Relaxed structures: F-43m CuCl(100) on Pmc21 AlGaN2(100) [wurtzite (11-20)]

2 cells of CuCl(100) on 1 of AlGaN2(100), with [001] along [001]; the film is strained by +2.0% and −4.5% in the plane and +2.3% along its normal. The learned potential PET-MAD placed the film on the substrate, for up to three pairs of terminations. DFT then relaxed up to 6 Å on each side of the interface, with the rest of the substrate held and the rest of the film rigid, and the same atoms of each slab alone.

The interface (12 Al, 18 Cl, 18 Cu, 12 Ga and 24 N atoms), relaxed in r2SCAN+rVV10:
84
Lattice="5.0877 0 0 0 5.4351 0 0 0 56" pbc="T T F"
N 0.616 0.947 7.357
N 3.158 4.485 7.357
Ga 2.424 0.736 7.536
Ga 4.968 4.695 7.536
Al 0.004 1.836 8.864
N 3.204 1.845 8.889
N 0.656 3.588 8.89
Al 2.545 3.597 8.863
Ga 2.541 0.906 10.49
N 0.579 0.953 10.466
N 3.122 4.481 10.466
Ga 5.083 4.528 10.49
N 3.194 1.85 12.039
Al 5.086 1.818 12.041
N 0.649 3.585 12.04
Al 2.541 3.617 12.041
N 0.58 0.944 13.609
Ga 2.542 0.915 13.609
N 3.124 4.491 13.609
Ga 5.086 4.52 13.609
Al 0 1.816 15.179
N 3.199 1.854 15.179
N 0.655 3.581 15.179
Al 2.544 3.619 15.179
N 0.58 0.944 16.75
Ga 2.542 0.915 16.75
N 3.124 4.491 16.75
Ga 5.086 4.52 16.75
Al 0 1.816 18.321
N 3.199 1.854 18.321
N 0.655 3.581 18.321
Al 2.544 3.619 18.321
N 0.584 0.941 19.89
Ga 2.541 0.913 19.884
N 3.128 4.494 19.889
Ga 5.087 4.519 19.892
Al 2.539 3.613 21.45
Al 0.002 1.822 21.454
N 3.195 1.844 21.456
N 0.649 3.592 21.457
N 0.584 0.942 23.041
Ga 2.536 0.892 23.02
N 3.136 4.484 23.035
Ga 0.009 4.523 23.076
Al 5.047 1.951 24.49
Al 2.456 3.522 24.489
N 3.217 1.846 24.563
N 0.669 3.596 24.583
Cu 2.853 0.602 25.924
Cl 0.574 1.21 26.744
Cl 3.054 4.059 26.863
Cu 1.296 3.003 27.905
Cu 4.108 0.33 28.175
Cl 2.775 1.606 29.445
Cl 0.284 4.264 29.481
Cu 1.625 0.181 30.808
Cu 4.113 2.855 30.816
Cl 0.3 1.518 32.174
Cl 2.844 4.236 32.174
Cu 4.116 0.159 33.537
Cu 1.572 2.877 33.537
Cl 2.844 1.518 34.9
Cl 0.3 4.236 34.9
Cu 1.572 0.159 36.262
Cu 4.116 2.877 36.262
Cl 0.3 1.518 37.625
Cl 2.844 4.236 37.625
Cu 4.116 0.159 38.987
Cu 1.572 2.877 38.987
Cl 2.844 1.518 40.35
Cl 0.3 4.236 40.35
Cu 1.572 0.159 41.713
Cu 4.116 2.877 41.713
Cl 0.3 1.518 43.075
Cl 2.844 4.236 43.075
Cu 1.554 2.904 44.429
Cu 4.162 0.122 44.45
Cl 2.812 1.488 45.743
Cl 0.297 4.203 45.819
Cu 4.112 2.582 47.242
Cu 1.42 0.182 47.271
Cu 4.233 0.295 48.467
Cl 2.828 4.154 48.468
Cl 0.614 1.808 48.692

The strained slab of F-43m CuCl(100) alone (18 Cl and 18 Cu atoms), relaxed in r2SCAN+rVV10:
36
Lattice="5.0877 0 0 0 5.4351 0 0 0 35.84" pbc="T T F"
Cl 0.253 1.767 6.931
Cl 3.126 4.106 6.891
Cu 1.671 0.199 7.051
Cu 4.527 0.031 8.249
Cu 1.382 3.401 8.216
Cl 2.848 1.5 9.468
Cl 0.264 4.224 9.971
Cu 1.813 0.403 11.114
Cu 3.845 2.645 11.113
Cl 0.281 1.513 12.435
Cl 2.825 4.23 12.435
Cu 4.097 0.154 13.798
Cu 1.553 2.871 13.798
Cl 2.825 1.513 15.16
Cl 0.281 4.23 15.16
Cu 1.553 0.154 16.523
Cu 4.097 2.871 16.523
Cl 0.281 1.513 17.886
Cl 2.825 4.23 17.886
Cu 4.097 0.154 19.248
Cu 1.553 2.871 19.248
Cl 2.825 1.513 20.611
Cl 0.281 4.23 20.611
Cu 1.553 0.154 21.974
Cu 4.097 2.871 21.974
Cl 0.281 1.513 23.336
Cl 2.825 4.23 23.336
Cu 4.143 0.117 24.711
Cu 1.534 2.898 24.69
Cl 2.793 1.483 26.004
Cl 0.277 4.198 26.079
Cu 1.401 0.176 27.532
Cu 4.092 2.577 27.503
Cu 4.213 0.289 28.728
Cl 2.809 4.149 28.729
Cl 0.595 1.802 28.953

The interface (12 Al, 18 Cl, 18 Cu, 12 Ga and 24 N atoms), relaxed in r2SCAN+rVV10:
84
Lattice="5.0877 0 0 0 5.4351 0 0 0 56" pbc="T T F"
N 0.616 0.947 6.835
N 3.158 4.485 6.835
Ga 2.424 0.736 7.015
Ga 4.968 4.695 7.015
Al 0.004 1.836 8.343
Al 2.545 3.597 8.342
N 3.204 1.845 8.368
N 0.656 3.588 8.369
N 0.579 0.953 9.945
N 3.122 4.481 9.944
Ga 2.541 0.906 9.968
Ga 5.083 4.528 9.969
N 3.194 1.85 11.518
Al 5.086 1.818 11.519
N 0.649 3.585 11.518
Al 2.541 3.617 11.519
N 0.58 0.944 13.087
Ga 2.542 0.915 13.087
N 3.124 4.491 13.087
Ga 5.086 4.52 13.087
Al 0 1.816 14.658
N 3.199 1.854 14.658
N 0.655 3.581 14.658
Al 2.544 3.619 14.658
N 0.58 0.944 16.229
Ga 2.542 0.915 16.229
N 3.124 4.491 16.229
Ga 5.086 4.52 16.229
Al 0 1.816 17.799
N 3.199 1.854 17.799
N 0.655 3.581 17.799
Al 2.544 3.619 17.799
N 0.587 0.935 19.356
Ga 2.544 0.916 19.371
Ga 0.003 4.517 19.37
N 3.132 4.495 19.372
Al 0.004 1.807 20.917
N 3.2 1.848 20.95
N 0.657 3.575 20.941
Al 2.547 3.615 20.93
N 0.606 0.907 22.455
Ga 2.551 0.911 22.542
Ga 0.012 4.5 22.535
N 3.139 4.508 22.514
Al 0.025 1.82 23.967
N 3.298 1.891 24.037
Al 2.514 3.548 23.97
N 0.671 3.531 24.077
Cl 1.027 0.638 25.568
Cu 4.754 4.077 25.717
Cu 2.975 2.112 25.986
Cl 3.682 5.379 27.357
Cl 1.466 3.09 27.486
Cu 4.802 1.769 27.945
Cu 2.486 4.367 29.225
Cl 3.949 2.853 29.931
Cl 1.099 0.449 29.953
Cu 2.544 1.635 31.278
Cu 0 4.352 31.278
Cl 3.816 0.276 32.64
Cl 1.272 2.994 32.64
Cu 0 1.635 34.003
Cu 2.544 4.352 34.003
Cl 1.272 0.276 35.366
Cl 3.816 2.994 35.366
Cu 2.544 1.635 36.728
Cu 0 4.352 36.728
Cl 3.816 0.276 38.091
Cl 1.272 2.994 38.091
Cu 0 1.635 39.454
Cu 2.544 4.352 39.454
Cl 1.272 0.276 40.816
Cl 3.816 2.994 40.816
Cu 2.544 1.635 42.179
Cu 0 4.352 42.179
Cl 3.815 0.276 43.512
Cl 1.271 2.993 43.538
Cu 5.045 1.636 44.904
Cu 2.6 4.337 44.901
Cl 1.277 0.27 46.204
Cl 3.819 2.987 46.294
Cu 2.976 1.196 47.405
Cu 4.668 4.785 47.406
Cl 3.809 0.263 49.188

The strained slab of F-43m CuCl(100) alone (18 Cl and 18 Cu atoms), relaxed in r2SCAN+rVV10:
36
Lattice="5.0877 0 0 0 5.4351 0 0 0 38.4" pbc="T T F"
Cl 1.202 0.696 6.749
Cu 4.931 0.425 8.352
Cu 2.281 1.092 8.613
Cl 1.278 3.248 9.407
Cl 3.711 0.317 10.088
Cu 0.524 1.662 10.759
Cu 2.156 3.707 11.386
Cl 1.298 0.22 12.389
Cl 3.945 2.866 12.406
Cu 2.581 1.58 13.737
Cu 0.037 4.298 13.737
Cl 3.853 0.221 15.099
Cl 1.309 2.939 15.099
Cu 0.037 1.58 16.462
Cu 2.581 4.298 16.462
Cl 1.309 0.221 17.825
Cl 3.853 2.939 17.825
Cu 2.581 1.58 19.187
Cu 0.037 4.298 19.187
Cl 3.853 0.221 20.55
Cl 1.309 2.939 20.55
Cu 0.037 1.58 21.913
Cu 2.581 4.298 21.913
Cl 1.309 0.221 23.275
Cl 3.853 2.939 23.275
Cu 2.581 1.58 24.638
Cu 0.037 4.298 24.638
Cl 3.853 0.221 25.971
Cl 1.309 2.938 25.997
Cu 5.082 1.581 27.363
Cu 2.637 4.282 27.36
Cl 1.314 0.215 28.663
Cl 3.856 2.932 28.753
Cu 3.013 1.141 29.864
Cu 4.705 4.73 29.865
Cl 3.846 0.208 31.648

The interface (12 Al, 18 Cl, 18 Cu, 12 Ga and 24 N atoms), relaxed in r2SCAN+rVV10:
84
Lattice="5.0877 0 0 0 5.4351 0 0 0 56" pbc="T T F"
N 3.234 1.844 7.27
N 0.689 3.591 7.27
Al 4.994 1.993 7.481
Al 2.449 3.441 7.485
N 0.597 0.937 8.838
Ga 2.554 0.9 8.786
Ga 0.01 4.534 8.787
N 3.14 4.497 8.839
Al 0.003 1.819 10.428
N 3.195 1.841 10.404
N 0.65 3.593 10.404
Al 2.546 3.615 10.429
N 0.588 0.94 11.981
Ga 2.547 0.913 11.978
Ga 0.003 4.521 11.978
N 3.132 4.494 11.982
Al 0 1.816 13.547
N 3.199 1.854 13.547
N 0.655 3.581 13.547
Al 2.544 3.619 13.547
N 0.58 0.944 15.117
Ga 2.542 0.915 15.117
N 3.124 4.491 15.117
Ga 5.086 4.52 15.117
Al 0 1.816 16.688
N 3.199 1.854 16.688
N 0.655 3.581 16.688
Al 2.544 3.619 16.688
N 0.58 0.944 18.259
Ga 2.542 0.915 18.259
N 3.124 4.491 18.259
Ga 5.086 4.52 18.259
N 3.194 1.849 19.831
Al 5.085 1.819 19.827
N 0.651 3.587 19.834
Al 2.542 3.616 19.826
Ga 2.533 0.905 21.389
N 0.578 0.95 21.389
N 3.125 4.485 21.396
Ga 5.085 4.529 21.398
Al 0.008 1.821 22.997
N 3.207 1.838 22.975
N 0.658 3.584 22.99
Al 2.542 3.596 22.964
Ga 2.447 0.826 24.431
Ga 5.041 4.653 24.437
N 0.61 0.943 24.486
N 3.161 4.497 24.487
Cu 2.82 3.251 25.87
Cl 0.589 3.984 26.801
Cl 3.073 1.338 26.93
Cu 1.397 0.226 28.064
Cu 4.13 3.009 28.152
Cl 0.343 1.574 29.54
Cl 2.868 4.311 29.505
Cu 4.207 0.147 30.869
Cu 1.703 2.897 30.869
Cl 2.916 1.514 32.232
Cl 0.372 4.232 32.232
Cu 1.644 0.155 33.595
Cu 4.188 2.873 33.595
Cl 0.372 1.514 34.958
Cl 2.916 4.232 34.958
Cu 4.188 0.155 36.32
Cu 1.644 2.873 36.32
Cl 2.916 1.514 37.683
Cl 0.372 4.232 37.683
Cu 1.644 0.155 39.046
Cu 4.188 2.873 39.046
Cl 0.372 1.514 40.408
Cl 2.916 4.232 40.408
Cu 4.188 0.155 41.771
Cu 1.644 2.873 41.771
Cl 2.916 1.514 43.134
Cl 0.372 4.232 43.134
Cu 1.625 0.182 44.487
Cu 4.234 2.836 44.508
Cl 2.884 4.202 45.801
Cl 0.368 1.482 45.877
Cu 1.492 2.895 47.33
Cu 4.184 5.296 47.3
Cl 2.9 1.433 48.526
Cu 4.305 3.008 48.525
Cl 0.686 4.521 48.75
